Relaxed structures: R3c BiFeO3(11-20) on Pnma Sb2S3(100)

2 cells of BiFeO3(11-20) on 2 of Sb2S3(100), with [2-201] along [010]; the film is strained by +0.5% and −2.6% in the plane and +1.4% along its normal. The learned potential PET-MAD placed the film on the substrate, for up to three pairs of terminations. DFT then relaxed up to 6 Å on each side of the interface, with the rest of the substrate held and the rest of the film rigid, and the same atoms of each slab alone.

The interface (28 Bi, 28 Fe, 84 O, 48 S and 32 Sb atoms), relaxed in r2SCAN+rVV10:
220
Lattice="7.6777 0 0 0 11.2201 0 0 0 56" pbc="T T F"
S 0.951 2.081 6.669
S 4.79 2.081 6.669
Sb 2.872 0.428 7.359
Sb 6.71 0.428 7.359
S 2.871 4.945 7.41
S 6.71 4.945 7.41
S 0.956 9.772 8.486
S 4.794 9.772 8.486
Sb 0.952 3.829 8.597
Sb 4.791 3.829 8.597
Sb 2.875 7.598 9.347
Sb 6.714 7.598 9.347
S 2.875 1.307 9.629
S 6.713 1.307 9.629
S 0.954 6.249 10.381
S 4.793 6.249 10.381
Sb 0.949 10.801 10.722
Sb 4.788 10.801 10.722
S 2.873 9.023 11.398
S 6.712 9.023 11.398
S 0.96 3.47 12.4
S 4.799 3.47 12.4
Sb 2.879 5.224 13.052
Sb 6.718 5.224 13.052
S 2.879 0.681 13.324
S 6.718 0.681 13.324
S 0.96 6.979 14.172
S 4.799 6.979 14.172
Sb 0.96 1.948 14.417
Sb 4.799 1.948 14.417
Sb 2.879 9.272 15.073
Sb 6.718 9.272 15.073
S 2.879 4.241 15.318
S 6.718 4.241 15.318
S 0.96 10.539 16.166
S 4.799 10.539 16.166
Sb 0.96 5.997 16.438
Sb 4.799 5.997 16.438
S 2.879 7.751 17.09
S 6.718 7.751 17.09
S 0.96 2.14 18.121
S 4.799 2.14 18.121
Sb 2.879 0.387 18.774
Sb 6.718 0.387 18.774
S 2.879 4.929 19.045
S 6.718 4.929 19.045
S 0.96 9.851 19.894
S 4.799 9.851 19.894
Sb 0.96 3.662 20.139
Sb 4.799 3.662 20.139
Sb 2.879 7.558 20.794
Sb 6.718 7.558 20.794
S 2.879 1.369 21.039
S 6.718 1.369 21.039
S 0.96 6.291 21.888
S 4.799 6.291 21.888
Sb 0.96 10.834 22.16
Sb 4.799 10.834 22.16
S 2.879 9.08 22.812
S 6.718 9.08 22.812
S 1.064 3.499 23.83
S 4.706 3.469 23.811
Sb 2.876 5.154 24.465
Sb 6.731 5.488 24.719
S 2.834 0.556 24.781
S 6.741 0.763 24.764
S 4.878 7.072 25.704
Sb 0.912 2.035 25.83
S 0.87 6.905 25.83
Sb 4.915 2.137 25.867
Sb 2.834 9.672 26.255
Sb 6.57 8.923 26.467
S 6.667 3.996 26.72
S 2.906 4.265 26.792
S 0.921 10.653 27.521
S 4.803 10.399 27.562
Sb 4.441 5.741 28.159
Sb 0.864 6.11 28.394
S 2.843 7.677 28.693
S 6.779 7.828 28.801
O 3.338 4.925 29.739
O 3.063 11.018 29.769
O 6.586 10.797 29.988
Bi 1.018 10.046 30.051
O 6.561 4.624 30.224
O 0.967 6.246 30.649
Bi 4.711 9.954 30.563
O 0.948 0.932 30.764
Bi 0.725 3.877 31.196
Bi 4.7 3.978 31.2
Fe 2.823 6.401 31.261
Fe 2.771 0.855 31.403
Fe 6.777 0.855 31.439
Fe 6.775 6.444 31.352
O 4.81 0.795 31.463
O 4.843 6.173 31.555
O 7.169 2.465 32.432
O 2.603 4.819 32.389
O 2.612 10.524 32.412
O 7.113 7.857 32.53
O 7.312 5.111 32.723
O 2.73 7.607 32.726
O 2.733 2.078 32.845
O 6.988 10.969 32.923
O 4.869 3.517 33.595
O 4.845 9.066 33.59
Fe 2.884 9.408 33.837
Fe 6.724 9.397 33.902
Bi 4.605 1.201 34.04
Fe 2.859 3.781 33.992
Fe 6.734 3.771 34.033
Bi 0.852 6.934 34.031
Bi 4.659 6.928 34.036
Bi 0.804 1.18 34.111
O 1.011 9.114 34.395
O 1.003 3.421 34.467
O 6.569 1.957 35.131
O 6.574 7.601 35.188
O 3.289 5.073 35.343
O 3.317 10.72 35.286
O 3.312 2.279 35.502
O 3.259 7.882 35.474
O 6.605 4.791 35.648
O 6.605 10.401 35.648
O 0.996 0.627 36.445
O 0.996 6.237 36.445
Fe 2.86 0.922 36.835
Fe 6.7 0.923 36.798
Bi 0.758 4.008 36.83
Bi 4.597 4.008 36.803
Fe 2.86 6.532 36.835
Fe 6.7 6.533 36.798
Bi 0.758 9.618 36.83
Bi 4.597 9.618 36.803
O 4.836 0.626 37.188
O 4.836 6.236 37.188
O 2.764 4.788 37.983
O 2.764 10.399 37.983
O 7.096 2.242 38.132
O 7.096 7.852 38.132
O 7.094 5.044 38.316
O 7.094 10.654 38.316
O 2.766 1.986 38.466
O 2.766 7.596 38.466
O 4.835 3.432 39.263
O 4.835 9.042 39.263
Bi 0.758 1.203 39.621
Bi 4.596 1.203 39.647
Fe 2.861 3.728 39.616
Bi 0.758 6.813 39.621
Bi 4.596 6.813 39.647
Fe 2.861 9.338 39.616
Fe 6.699 3.727 39.653
Fe 6.699 9.337 39.653
O 0.997 3.431 40.006
O 0.997 9.041 40.006
O 6.603 1.983 40.801
O 6.603 7.593 40.801
O 3.257 5.047 40.95
O 3.257 10.657 40.95
O 3.255 2.239 41.133
O 3.255 7.849 41.133
O 6.605 4.791 41.284
O 6.605 10.401 41.284
O 0.996 0.627 42.081
O 0.996 6.237 42.081
Fe 6.7 0.923 42.434
Bi 4.597 4.008 42.439
Fe 6.7 6.533 42.434
Bi 4.597 9.618 42.439
Fe 2.86 0.922 42.47
Bi 0.758 4.008 42.465
Fe 2.86 6.532 42.47
Bi 0.758 9.618 42.465
O 4.836 0.626 42.824
O 4.836 6.236 42.824
O 2.764 4.788 43.618
O 2.764 10.399 43.618
O 7.096 2.242 43.767
O 7.096 7.852 43.767
O 7.091 5.067 43.919
O 7.091 10.678 43.919
O 2.771 1.987 44.072
O 2.771 7.597 44.072
O 4.868 3.422 44.824
O 4.868 9.033 44.824
Bi 0.816 1.23 45.188
Bi 4.715 1.238 45.18
Fe 2.88 3.704 45.241
Bi 0.816 6.84 45.188
Bi 4.715 6.848 45.18
Fe 2.88 9.314 45.241
Fe 6.735 3.748 45.278
Fe 6.735 9.358 45.278
O 1.004 3.436 45.601
O 1.004 9.046 45.601
O 6.598 1.993 46.453
O 3.417 5.036 46.498
O 6.598 7.603 46.453
O 3.417 10.646 46.498
O 3.323 2.335 46.743
O 3.323 7.945 46.743
O 6.434 4.777 46.827
O 6.434 10.387 46.827
O 1.052 0.647 47.529
O 1.052 6.257 47.529
Fe 2.927 0.816 47.793
Fe 2.927 6.426 47.793
Fe 6.596 0.791 47.885
Fe 6.596 6.401 47.885
Bi 4.595 4.123 48.164
Bi 4.595 9.733 48.164
O 4.763 0.716 48.382
Bi 0.796 4.236 48.371
O 4.763 6.326 48.382
Bi 0.796 9.846 48.371
O 2.706 4.946 49.079
O 2.706 10.556 49.079
O 7.093 5.416 49.384
O 7.093 11.026 49.384

The strained slab of R3c BiFeO3(11-20) alone (28 Bi, 28 Fe and 84 O atoms), relaxed in r2SCAN+rVV10:
140
Lattice="7.6777 0 0 0 11.2201 0 0 0 33.6" pbc="T T F"
O 3.07 4.871 7.194
O 3.071 10.482 7.194
O 6.591 4.82 7.285
O 6.591 10.43 7.285
O 0.973 0.725 7.912
O 0.973 6.335 7.912
Bi 4.781 4.057 8.144
Bi 4.781 9.667 8.144
Bi 0.905 4.121 8.153
Bi 0.905 9.731 8.153
Fe 2.8 0.719 8.499
Fe 6.793 0.792 8.536
Fe 2.8 6.329 8.5
Fe 6.793 6.402 8.536
O 4.819 0.576 8.721
O 4.819 6.186 8.722
O 7.166 2.295 9.642
O 7.166 7.905 9.641
O 2.396 4.92 9.758
O 2.396 10.53 9.757
O 2.717 2.041 9.917
O 7.224 5.096 9.896
O 2.717 7.651 9.917
O 7.224 10.706 9.895
O 4.846 3.483 10.72
O 4.846 9.094 10.72
Fe 2.865 3.758 11.149
Fe 2.865 9.368 11.149
Bi 0.854 1.23 11.17
Bi 4.642 1.264 11.203
Fe 6.732 3.738 11.158
Bi 0.854 6.84 11.17
Bi 4.642 6.875 11.203
Fe 6.732 9.348 11.158
O 0.998 3.409 11.644
O 0.998 9.02 11.643
O 6.534 1.961 12.32
O 6.534 7.571 12.32
O 3.318 5.081 12.496
O 3.318 10.691 12.496
O 3.292 2.271 12.644
O 3.292 7.881 12.644
O 6.61 4.777 12.816
O 6.61 10.387 12.816
O 1.001 0.613 13.613
O 1.001 6.223 13.613
Fe 2.865 0.908 14.003
Fe 6.704 0.909 13.966
Bi 0.762 3.994 13.998
Bi 4.602 3.995 13.971
Fe 2.865 6.518 14.003
Fe 6.704 6.519 13.966
Bi 0.762 9.604 13.998
Bi 4.602 9.605 13.971
O 4.84 0.612 14.356
O 4.84 6.222 14.356
O 2.769 4.775 15.151
O 2.769 10.385 15.151
O 7.1 2.228 15.3
O 7.1 7.838 15.3
O 7.099 5.03 15.484
O 7.099 10.64 15.484
O 2.771 1.972 15.634
O 2.771 7.582 15.634
O 4.84 3.418 16.431
O 4.84 9.028 16.431
Bi 0.763 1.19 16.789
Bi 4.601 1.189 16.815
Fe 2.866 3.714 16.784
Fe 6.704 3.713 16.821
Bi 0.763 6.8 16.789
Bi 4.601 6.799 16.815
Fe 2.866 9.324 16.784
Fe 6.704 9.323 16.821
O 1.002 3.417 17.174
O 1.002 9.027 17.174
O 6.608 1.97 17.969
O 6.608 7.58 17.969
O 3.262 5.034 18.117
O 3.262 10.643 18.117
O 3.26 2.225 18.301
O 3.26 7.835 18.301
O 6.61 4.777 18.451
O 6.61 10.387 18.451
O 1.001 0.613 19.248
O 1.001 6.223 19.248
Fe 2.865 0.908 19.638
Fe 6.704 0.909 19.602
Bi 0.762 3.994 19.633
Bi 4.602 3.995 19.607
Fe 2.865 6.518 19.638
Fe 6.704 6.519 19.602
Bi 0.762 9.604 19.633
Bi 4.602 9.605 19.607
O 4.84 0.612 19.991
O 4.84 6.222 19.991
O 2.769 4.775 20.786
O 2.769 10.385 20.786
O 7.1 2.228 20.935
O 7.1 7.838 20.935
O 7.095 5.054 21.087
O 7.095 10.664 21.087
O 2.776 1.973 21.239
O 2.776 7.583 21.239
O 4.872 3.409 21.992
O 4.872 9.019 21.992
Bi 4.719 1.224 22.348
Bi 4.719 6.834 22.348
Bi 0.821 1.217 22.356
Fe 2.885 3.69 22.409
Fe 6.74 3.734 22.446
Bi 0.821 6.827 22.356
Fe 2.885 9.3 22.409
Fe 6.74 9.344 22.446
O 1.009 3.423 22.769
O 1.009 9.033 22.769
O 6.603 1.98 23.621
O 6.603 7.59 23.621
O 3.422 5.022 23.666
O 3.422 10.633 23.666
O 3.328 2.322 23.911
O 3.328 7.932 23.911
O 6.439 4.763 23.995
O 6.439 10.373 23.995
O 1.057 0.634 24.697
O 1.057 6.244 24.697
Fe 2.932 0.803 24.961
Fe 2.932 6.413 24.961
Fe 6.601 0.778 25.053
Fe 6.601 6.388 25.053
Bi 4.6 4.109 25.332
Bi 4.6 9.72 25.332
O 4.768 0.702 25.55
Bi 0.801 4.222 25.539
O 4.768 6.312 25.55
Bi 0.801 9.832 25.539
O 2.711 4.933 26.247
O 2.711 10.543 26.247
O 7.098 5.402 26.552
O 7.098 11.012 26.552

The interface (28 Bi, 28 Fe, 84 O, 48 S and 32 Sb atoms), relaxed in r2SCAN+rVV10:
220
Lattice="7.6777 0 0 0 11.2201 0 0 0 56" pbc="T T F"
S 0.951 2.081 6.846
S 4.79 2.081 6.846
Sb 2.872 0.428 7.536
Sb 6.71 0.428 7.536
S 2.871 4.945 7.587
S 6.71 4.945 7.587
S 0.956 9.772 8.663
S 4.794 9.772 8.663
Sb 0.952 3.829 8.774
Sb 4.791 3.829 8.774
Sb 2.875 7.598 9.524
Sb 6.714 7.598 9.524
S 2.875 1.307 9.806
S 6.713 1.307 9.806
S 0.954 6.249 10.558
S 4.793 6.249 10.558
Sb 0.949 10.801 10.899
Sb 4.788 10.801 10.899
S 2.873 9.023 11.575
S 6.712 9.023 11.575
S 0.96 3.47 12.577
S 4.799 3.47 12.577
Sb 2.879 5.224 13.229
Sb 6.718 5.224 13.229
S 2.879 0.681 13.501
S 6.718 0.681 13.501
S 0.96 6.979 14.35
S 4.799 6.979 14.35
Sb 0.96 1.948 14.594
Sb 4.799 1.948 14.594
Sb 2.879 9.272 15.25
Sb 6.718 9.272 15.25
S 2.879 4.241 15.495
S 6.718 4.241 15.495
S 0.96 10.539 16.343
S 4.799 10.539 16.343
Sb 0.96 5.997 16.615
Sb 4.799 5.997 16.615
S 2.879 7.751 17.267
S 6.718 7.751 17.267
S 0.96 2.14 18.298
S 4.799 2.14 18.298
Sb 2.879 0.387 18.951
Sb 6.718 0.387 18.951
S 2.879 4.929 19.222
S 6.718 4.929 19.222
S 0.96 9.851 20.071
S 4.799 9.851 20.071
Sb 0.96 3.662 20.316
Sb 4.799 3.662 20.316
Sb 2.879 7.558 20.972
Sb 6.718 7.558 20.972
S 2.879 1.369 21.216
S 6.718 1.369 21.216
S 0.96 6.291 22.065
S 4.799 6.291 22.065
Sb 0.96 10.834 22.337
Sb 4.799 10.834 22.337
S 2.879 9.08 22.989
S 6.718 9.08 22.989
S 4.881 3.47 23.955
S 0.856 3.496 24.103
Sb 6.662 5.15 24.638
S 6.775 0.584 24.949
Sb 2.736 5.498 24.858
S 2.858 0.767 24.963
S 1.058 7.031 25.904
S 4.701 6.961 25.921
Sb 4.636 2.227 26.048
Sb 0.941 1.902 26.053
Sb 6.715 9.616 26.421
Sb 2.703 9.004 26.62
S 2.944 4.067 26.916
S 6.704 4.294 26.987
S 4.796 10.561 27.718
S 0.933 10.486 27.764
Sb 4.998 5.81 28.1
S 6.698 7.735 28.575
S 2.907 7.886 28.885
Sb 0.774 5.958 29
O 6.897 5.131 30.051
O 6.619 11.006 30.123
Bi 5.053 9.642 30.165
O 3.111 10.667 30.39
O 2.81 4.803 30.586
Bi 1.42 9.298 30.713
O 0.995 6.882 30.834
O 1.107 1.316 31.067
Bi 0.937 3.513 31.417
Fe 6.822 0.904 31.546
Bi 4.613 3.76 31.512
Fe 2.936 6.494 31.535
Fe 6.745 6.453 31.545
Fe 2.938 0.937 31.555
O 4.816 1.429 31.589
O 4.848 6.369 31.649
O 2.67 8.346 32.29
O 2.759 2.876 32.533
O 7.113 2.443 32.812
O 7.378 5.125 32.776
O 7.176 10.805 32.845
O 7.009 7.791 32.913
O 2.757 11.155 33.146
O 2.715 5.668 33.245
O 4.886 4.113 33.683
O 4.87 9.652 33.827
Fe 2.94 9.295 33.967
Fe 6.745 9.272 34.057
Fe 6.798 3.736 34.21
Bi 0.841 0.565 34.297
Bi 4.722 0.575 34.325
Fe 2.893 3.836 34.293
Bi 0.767 6.403 34.264
Bi 4.684 6.391 34.282
O 1.075 9.601 34.601
O 1.052 4.061 34.705
O 6.567 5.526 35.382
O 3.371 2.443 35.52
O 3.345 8.01 35.456
O 6.602 11.097 35.456
O 3.428 5.212 35.743
O 3.355 10.845 35.752
O 6.653 2.722 35.869
O 6.653 8.332 35.869
O 1.044 1.276 36.666
O 1.044 6.886 36.666
Fe 6.748 0.98 37.02
Bi 4.645 3.505 37.024
Fe 6.748 6.59 37.02
Bi 4.645 9.115 37.024
Fe 2.908 0.981 37.056
Bi 0.806 3.505 37.051
Fe 2.908 6.591 37.056
Bi 0.806 9.115 37.051
O 4.884 1.277 37.409
O 4.884 6.887 37.409
O 2.812 2.725 38.204
O 2.812 8.335 38.204
O 7.144 5.271 38.353
O 7.144 10.881 38.353
O 7.142 2.469 38.537
O 7.142 8.079 38.537
O 2.814 5.527 38.687
O 2.814 11.137 38.687
O 4.883 4.081 39.484
O 4.883 9.691 39.484
Bi 0.806 0.7 39.842
Fe 2.909 3.785 39.837
Bi 0.806 6.31 39.842
Fe 2.909 9.395 39.837
Bi 4.644 0.7 39.868
Fe 6.747 3.786 39.874
Bi 4.644 6.31 39.868
Fe 6.747 9.396 39.874
O 1.045 4.082 40.227
O 1.045 9.692 40.227
O 6.651 5.53 41.022
O 6.651 11.14 41.022
O 3.305 2.466 41.171
O 3.305 8.076 41.171
O 3.303 5.274 41.354
O 3.303 10.884 41.354
O 6.653 2.722 41.505
O 6.653 8.332 41.505
O 1.044 1.276 42.302
O 1.044 6.886 42.302
Fe 2.908 0.981 42.691
Fe 6.748 0.98 42.655
Bi 0.806 3.505 42.686
Bi 4.645 3.505 42.66
Fe 2.908 6.591 42.691
Fe 6.748 6.59 42.655
Bi 0.806 9.115 42.686
Bi 4.645 9.115 42.66
O 4.884 1.277 43.045
O 4.884 6.887 43.045
O 2.812 2.725 43.84
O 2.812 8.335 43.84
O 7.144 5.271 43.988
O 7.144 10.881 43.988
O 7.186 2.462 44.216
O 7.186 8.072 44.216
O 2.72 5.506 44.277
O 2.72 11.116 44.277
O 4.892 4.058 44.997
O 4.892 9.668 44.997
Bi 4.672 0.757 45.395
Bi 4.672 6.367 45.395
Bi 0.823 0.741 45.489
Fe 2.924 3.808 45.471
Fe 6.712 3.787 45.521
Bi 0.823 6.351 45.489
Fe 2.924 9.418 45.471
Fe 6.712 9.397 45.521
O 0.991 4.104 46.084
O 0.991 9.714 46.084
O 6.519 5.544 46.493
O 6.519 11.154 46.493
O 3.291 2.494 46.793
O 3.465 5.213 46.787
O 3.291 8.104 46.793
O 3.465 10.823 46.787
O 6.42 2.609 47.183
O 6.42 8.219 47.183
O 1.066 1.066 47.932
O 1.066 6.676 47.932
Fe 6.559 0.877 48.13
Fe 6.559 6.487 48.13
Fe 2.866 0.62 48.254
Bi 4.535 3.461 48.293
Fe 2.866 6.23 48.254
Bi 4.535 9.071 48.293
Bi 0.734 3.791 48.457
Bi 0.734 9.401 48.457
O 4.58 1.303 48.788
O 4.58 6.913 48.788
O 2.582 4.62 49.205
O 6.862 5.056 49.207
O 2.582 10.23 49.205
O 6.862 10.665 49.207

The strained slab of R3c BiFeO3(11-20) alone (28 Bi, 28 Fe and 84 O atoms), relaxed in r2SCAN+rVV10:
140
Lattice="7.6777 0 0 0 11.2201 0 0 0 33.6" pbc="T T F"
O 3.157 7.653 7.116
O 6.929 10.562 7.325
O 2.773 4.587 7.692
O 2.718 10.398 7.725
O 0.684 6.679 7.974
O 1.099 1.311 8.109
Bi 4.26 8.986 8.199
Bi 0.747 9.411 8.223
Fe 2.502 6.416 8.32
Bi 0.964 3.405 8.521
Fe 6.737 0.723 8.569
Bi 4.569 3.91 8.602
Fe 2.94 0.832 8.674
O 4.845 1.043 8.671
O 5.004 6.062 8.714
Fe 6.817 6.479 8.879
O 2.715 2.766 9.661
O 2.967 8.226 9.769
O 7.424 10.676 9.899
O 7.129 2.268 10.032
O 7.344 5.028 9.963
O 6.967 7.856 10.131
O 2.679 5.572 10.251
O 2.767 11.188 10.359
O 4.84 4.052 10.815
O 4.928 9.74 10.982
Fe 6.746 3.687 11.336
Bi 4.496 6.393 11.281
Fe 6.769 9.299 11.346
Fe 2.943 9.374 11.322
Bi 4.71 0.65 11.442
Bi 0.827 0.676 11.432
Fe 2.889 3.786 11.408
Bi 0.786 6.262 11.497
O 1.082 9.623 11.844
O 1.045 4.007 11.869
O 6.569 5.514 12.547
O 6.627 11.142 12.548
O 3.358 2.433 12.692
O 3.367 8.017 12.68
O 3.355 5.234 12.845
O 3.4 10.838 12.917
O 6.655 2.71 13.04
O 6.655 8.32 13.04
O 1.046 1.264 13.837
O 1.046 6.874 13.837
Fe 2.911 0.969 14.227
Fe 6.75 0.968 14.19
Bi 0.808 3.493 14.221
Bi 4.647 3.493 14.195
Fe 2.911 6.579 14.227
Fe 6.75 6.578 14.19
Bi 0.808 9.103 14.221
Bi 4.647 9.102 14.195
O 4.886 1.265 14.58
O 4.886 6.875 14.58
O 2.814 2.712 15.375
O 2.814 8.322 15.375
O 7.146 5.259 15.524
O 7.146 10.869 15.524
O 7.144 2.457 15.707
O 7.144 8.067 15.707
O 2.817 5.515 15.858
O 2.817 11.125 15.858
O 4.885 4.069 16.655
O 4.885 9.679 16.655
Bi 0.808 0.688 17.013
Bi 4.647 0.688 17.039
Fe 2.911 3.773 17.008
Fe 6.749 3.774 17.044
Bi 0.808 6.298 17.013
Bi 4.647 6.298 17.039
Fe 2.911 9.383 17.008
Fe 6.749 9.384 17.044
O 1.047 4.07 17.398
O 1.047 9.68 17.398
O 6.653 5.518 18.193
O 6.653 11.128 18.193
O 3.307 2.454 18.341
O 3.307 8.064 18.341
O 3.305 5.262 18.525
O 3.305 10.872 18.525
O 6.655 2.71 18.675
O 6.655 8.32 18.675
O 1.046 1.264 19.472
O 1.046 6.874 19.472
Fe 6.75 0.968 19.826
Bi 4.647 3.493 19.83
Fe 6.75 6.578 19.826
Bi 4.647 9.102 19.83
Fe 2.911 0.969 19.862
Bi 0.808 3.493 19.857
Fe 2.911 6.579 19.862
Bi 0.808 9.103 19.857
O 4.886 1.265 20.215
O 4.886 6.875 20.215
O 2.814 2.712 21.01
O 2.814 8.322 21.01
O 7.146 5.259 21.159
O 7.146 10.869 21.159
O 7.188 2.45 21.387
O 2.722 5.494 21.448
O 7.188 8.06 21.387
O 2.722 11.104 21.448
O 4.894 4.045 22.168
O 4.894 9.656 22.168
Bi 4.675 0.745 22.566
Fe 2.926 3.796 22.642
Bi 4.675 6.355 22.566
Fe 2.926 9.406 22.642
Bi 0.825 0.728 22.66
Fe 6.714 3.775 22.691
Bi 0.825 6.338 22.66
Fe 6.714 9.385 22.691
O 0.993 4.092 23.254
O 0.993 9.702 23.254
O 6.521 5.532 23.664
O 6.521 11.142 23.664
O 3.293 2.482 23.964
O 3.467 5.201 23.958
O 3.293 8.092 23.964
O 3.467 10.811 23.958
O 6.422 2.597 24.353
O 6.422 8.207 24.353
O 1.068 1.054 25.103
O 1.068 6.664 25.103
Fe 6.561 0.865 25.301
Fe 6.561 6.475 25.301
Fe 2.868 0.608 25.424
Fe 2.868 6.218 25.424
Bi 4.537 3.448 25.463
Bi 4.537 9.059 25.463
Bi 0.736 3.779 25.627
Bi 0.736 9.389 25.627
O 4.582 1.291 25.959
O 4.582 6.901 25.959
O 2.585 4.608 26.376
O 6.864 5.043 26.377
O 2.585 10.218 26.376
O 6.864 10.653 26.377

The interface (28 Bi, 28 Fe, 84 O, 48 S and 32 Sb atoms), relaxed in r2SCAN+rVV10:
220
Lattice="7.6777 0 0 0 11.2201 0 0 0 56" pbc="T T F"
S 0.951 2.081 6.612
S 4.79 2.081 6.612
Sb 2.872 0.428 7.301
Sb 6.71 0.428 7.301
S 2.871 4.945 7.352
S 6.71 4.945 7.352
S 0.956 9.772 8.428
S 4.794 9.772 8.428
Sb 0.952 3.829 8.54
Sb 4.791 3.829 8.54
Sb 2.875 7.598 9.289
Sb 6.714 7.598 9.289
S 2.875 1.307 9.572
S 6.713 1.307 9.572
S 0.954 6.249 10.323
S 4.793 6.249 10.323
Sb 0.949 10.801 10.664
Sb 4.788 10.801 10.664
S 2.873 9.023 11.34
S 6.712 9.023 11.34
S 0.96 3.47 12.342
S 4.799 3.47 12.342
Sb 2.879 5.224 12.994
Sb 6.718 5.224 12.994
S 2.879 0.681 13.266
S 6.718 0.681 13.266
S 0.96 6.979 14.115
S 4.799 6.979 14.115
Sb 0.96 1.948 14.359
Sb 4.799 1.948 14.359
Sb 2.879 9.272 15.015
Sb 6.718 9.272 15.015
S 2.879 4.241 15.26
S 6.718 4.241 15.26
S 0.96 10.539 16.109
S 4.799 10.539 16.109
Sb 0.96 5.997 16.38
Sb 4.799 5.997 16.38
S 2.879 7.751 17.033
S 6.718 7.751 17.033
S 0.96 2.14 18.064
S 4.799 2.14 18.064
Sb 2.879 0.387 18.716
Sb 6.718 0.387 18.716
S 2.879 4.929 18.988
S 6.718 4.929 18.988
S 0.96 9.851 19.836
S 4.799 9.851 19.836
Sb 0.96 3.662 20.081
Sb 4.799 3.662 20.081
Sb 2.879 7.558 20.737
Sb 6.718 7.558 20.737
S 2.879 1.369 20.981
S 6.718 1.369 20.981
S 0.96 6.291 21.83
S 4.799 6.291 21.83
Sb 0.96 10.834 22.102
Sb 4.799 10.834 22.102
S 2.879 9.08 22.754
S 6.718 9.08 22.754
S 4.853 3.415 23.701
S 0.929 3.42 23.759
Sb 6.722 5.199 24.362
Sb 2.806 5.339 24.432
S 6.76 0.657 24.738
S 2.879 0.688 24.759
S 1.013 6.918 25.502
S 4.769 6.906 25.479
Sb 0.992 1.996 25.805
Sb 4.766 2.174 25.81
Sb 6.725 9.718 26.272
Sb 2.909 9.534 26.437
S 2.942 4.101 26.59
S 6.685 4.195 26.636
S 0.956 10.61 27.645
Sb 4.866 5.886 27.69
S 4.838 10.594 27.685
Sb 1.021 6.165 27.987
S 6.686 7.696 28.215
S 2.968 7.778 28.388
O 0.865 6.544 30.222
O 4.427 1.539 30.428
O 0.759 3.26 30.356
O 0.823 9.119 30.742
O 6.292 5.436 30.913
O 6.576 0.054 30.996
Bi 6.768 7.669 31.042
Bi 6.409 2.23 31.288
Fe 0.696 4.882 31.256
Bi 2.323 7.754 31.427
Bi 2.55 2.28 31.45
O 2.749 5.125 31.525
Fe 4.593 11.127 31.523
O 2.573 0.003 31.605
Fe 0.646 10.793 31.612
Fe 4.607 5.266 31.736
O 0.502 1.425 32.615
O 0.581 7.095 32.665
O 4.949 9.64 32.714
O 5.079 3.83 32.835
O 4.963 1.115 33.031
O 4.789 6.634 32.992
O 0.514 4.262 33.101
O 0.502 9.947 33.311
O 2.672 2.783 33.812
O 2.656 8.445 33.781
Fe 0.689 2.45 34.217
Fe 4.544 8.066 34.192
Fe 4.556 2.497 34.286
Bi 2.403 5.023 34.28
Bi 6.342 5.005 34.329
Fe 0.655 8.154 34.295
Bi 2.474 10.62 34.338
Bi 6.198 10.648 34.261
O 6.459 8.383 34.676
O 6.529 2.816 34.764
O 4.347 4.282 35.427
O 4.337 9.853 35.468
O 1.145 1.154 35.589
O 1.134 6.768 35.578
O 1.146 3.982 35.745
O 1.185 9.547 35.815
O 4.432 1.453 35.931
O 4.432 7.063 35.931
O 6.5 0.006 36.728
O 6.5 5.617 36.728
Bi 2.423 2.235 37.086
Bi 6.262 2.236 37.112
Fe 0.687 5.322 37.117
Fe 4.526 5.321 37.081
Bi 2.423 7.845 37.086
Bi 6.262 7.846 37.112
Fe 0.687 10.932 37.117
Fe 4.526 10.931 37.081
O 2.662 0.008 37.471
O 2.662 5.618 37.471
O 0.591 1.455 38.266
O 0.591 7.065 38.266
O 4.922 4.001 38.414
O 4.922 9.611 38.414
O 4.921 1.2 38.598
O 4.921 6.809 38.598
O 0.593 4.258 38.748
O 0.593 9.868 38.748
O 2.662 2.812 39.545
O 2.662 8.421 39.545
Fe 0.687 2.516 39.898
Fe 4.526 2.517 39.935
Bi 2.423 5.041 39.93
Bi 6.262 5.04 39.903
Fe 0.687 8.126 39.898
Fe 4.526 8.127 39.935
Bi 2.423 10.651 39.93
Bi 6.262 10.65 39.903
O 6.501 2.813 40.288
O 6.501 8.423 40.288
O 4.43 4.26 41.083
O 4.43 9.87 41.083
O 1.083 1.196 41.232
O 1.083 6.806 41.232
O 1.082 4.005 41.416
O 1.082 9.614 41.416
O 4.432 1.453 41.566
O 4.432 7.063 41.566
O 6.5 0.006 42.363
O 6.5 5.617 42.363
Bi 2.423 2.235 42.721
Bi 6.262 2.236 42.747
Fe 4.526 5.321 42.716
Bi 2.423 7.845 42.721
Bi 6.262 7.846 42.747
Fe 4.526 10.931 42.716
Fe 0.687 5.322 42.753
Fe 0.687 10.932 42.753
O 2.662 0.008 43.106
O 2.662 5.618 43.106
O 0.591 1.455 43.901
O 0.591 7.065 43.901
O 4.922 4.001 44.05
O 4.922 9.611 44.05
O 4.927 1.178 44.201
O 4.927 6.788 44.201
O 0.549 4.29 44.388
O 0.549 9.9 44.388
O 2.614 2.794 45.145
O 2.614 8.404 45.145
Fe 0.724 2.493 45.543
Fe 4.477 2.501 45.535
Bi 6.221 5.034 45.488
Fe 0.724 8.103 45.543
Fe 4.477 8.111 45.535
Bi 6.221 10.645 45.488
Bi 2.424 5.049 45.56
Bi 2.424 10.659 45.56
O 6.547 2.805 45.904
O 6.547 8.415 45.904
O 4.407 4.188 46.593
O 4.407 9.798 46.593
O 1.113 1.077 46.805
O 1.113 6.687 46.805
O 4.468 1.41 47.056
O 1.138 3.962 47.135
O 4.468 7.02 47.056
O 1.138 9.572 47.135
Bi 6.266 2.058 48.2
Fe 0.59 5.336 48.221
O 6.334 5.358 48.235
Bi 6.266 7.668 48.2
Fe 0.59 10.946 48.221
O 6.334 10.968 48.235
Fe 4.574 4.665 48.418
Fe 4.574 10.275 48.418
Bi 2.567 1.919 48.575
Bi 2.567 7.529 48.575
O 3.071 5.518 48.913
O 3.071 11.128 48.913
O 4.74 3.068 49.33
O 4.74 8.678 49.33
O 0.733 1.038 49.457
O 0.733 6.648 49.457
